Relaxed structures: Fm-3m Rb2SnCl6(111) on Fm-3m Cs2SnCl6(111)

1 cell of Rb2SnCl6(111) on 1 of Cs2SnCl6(111), with [01-1] along [10-1]; the film is strained by +2.6% and +2.6% in the plane and −1.3% along its normal. The learned potential PET-MAD placed the film on the substrate, for up to three pairs of terminations. DFT then relaxed up to 6 Å on each side of the interface, with the rest of the substrate held and the rest of the film rigid, and the same atoms of each slab alone.

The interface (48 Cl, 8 Cs, 8 Rb and 8 Sn atoms), relaxed in r2SCAN+rVV10:
72
Lattice="7.2744 0 0 -3.6372 6.2998 0 0 0 57.6" pbc="T T F"
Cs -0.001 4.2 6.942
Cl 1.733 1.007 6.956
Cl 5.534 1.004 6.959
Cl 3.634 4.295 6.954
Sn 7.271 0.001 8.356
Cl -0.002 1.998 9.789
Cl -1.909 5.303 9.788
Cl 1.906 5.302 9.788
Cs 3.64 2.105 9.889
Cs 0 0 12.86
Cl 3.637 0.098 12.929
Cl 1.904 3.101 12.929
Cl 5.371 3.101 12.929
Sn 3.637 2.1 14.344
Cl 1.904 1.099 15.76
Cl 5.371 1.099 15.76
Cl 3.637 4.102 15.76
Cs 0 4.2 15.829
Cs 3.637 2.1 18.799
Cl 0 2.198 18.868
Cl -1.734 5.201 18.868
Cl 1.734 5.201 18.868
Sn 0 4.2 20.284
Cl -1.734 3.199 21.699
Cl 1.734 3.199 21.699
Cl 0 6.202 21.699
Cs 0 0 21.769
Cl 1.739 0.996 24.827
Cl 5.552 0.991 24.834
Cs 0.013 4.193 24.758
Cl 3.645 4.293 24.826
Sn -3.624 6.292 26.252
Cl 0.014 1.985 27.68
Cs 3.654 2.089 27.707
Cl -1.9 5.293 27.676
Cl 1.925 5.293 27.679
Cl 3.647 0.068 30.695
Cl 1.914 3.099 30.704
Cl 5.403 3.09 30.7
Rb -3.618 6.284 30.657
Sn 3.658 2.079 32.096
Cl 1.916 1.078 33.496
Cl 5.392 1.064 33.496
Cl 3.668 4.084 33.504
Rb 0.035 4.178 33.515
Rb 3.668 2.082 36.408
Cl 0.019 2.169 36.419
Cl -1.704 5.201 36.415
Cl 1.782 5.176 36.419
Sn 0.031 4.182 37.816
Cl -1.718 3.188 39.215
Cl 1.768 3.167 39.216
Cl 0.039 6.193 39.216
Rb -3.606 6.282 39.225
Cl 1.782 0.976 42.13
Cl 5.571 1.001 42.127
Rb 0.031 4.182 42.12
Cl 3.656 4.269 42.131
Sn -3.606 6.282 43.528
Cl 0.039 1.993 44.928
Rb 3.669 2.082 44.937
Cl -1.869 5.267 44.928
Cl 1.92 5.288 44.926
Cl 3.65 0.09 47.848
Cl 1.952 3.092 47.843
Cl 5.401 3.06 47.844
Rb -3.608 6.282 47.814
Sn 3.668 2.083 49.293
Rb 0.033 4.18 50.415
Cl 1.905 1.086 50.653
Cl 5.407 1.052 50.658
Cl 3.68 4.107 50.655

The strained slab of Fm-3m Rb2SnCl6(111) alone (24 Cl, 8 Rb and 4 Sn atoms), relaxed in r2SCAN+rVV10:
36
Lattice="7.2744 0 0 -3.6372 6.2998 0 0 0 33.6" pbc="T T F"
Cl 3.654 0.052 6.828
Cl 1.916 3.11 6.827
Cl 5.433 3.087 6.829
Rb -3.607 6.282 7.068
Sn 3.667 2.083 8.179
Cl 1.937 1.1 9.631
Cl 5.383 1.077 9.632
Cl 3.68 4.072 9.632
Rb 0.03 4.183 9.647
Rb 3.668 2.082 12.537
Cl 0.019 2.169 12.549
Cl -1.704 5.201 12.544
Cl 1.782 5.176 12.548
Sn 0.031 4.182 13.945
Cl -1.718 3.188 15.344
Cl 1.768 3.167 15.345
Cl 0.039 6.193 15.345
Rb -3.606 6.282 15.354
Rb 0.031 4.182 18.249
Cl 1.782 0.976 18.259
Cl 5.571 1.001 18.256
Cl 3.656 4.269 18.26
Sn -3.606 6.282 19.657
Cl 0.039 1.993 21.057
Rb 3.669 2.082 21.066
Cl -1.869 5.267 21.057
Cl 1.92 5.288 21.055
Rb -3.608 6.282 23.943
Cl 3.65 0.09 23.977
Cl 1.952 3.092 23.972
Cl 5.401 3.06 23.973
Sn 3.668 2.083 25.422
Rb 0.033 4.18 26.544
Cl 1.905 1.086 26.782
Cl 5.407 1.052 26.787
Cl 3.68 4.107 26.784
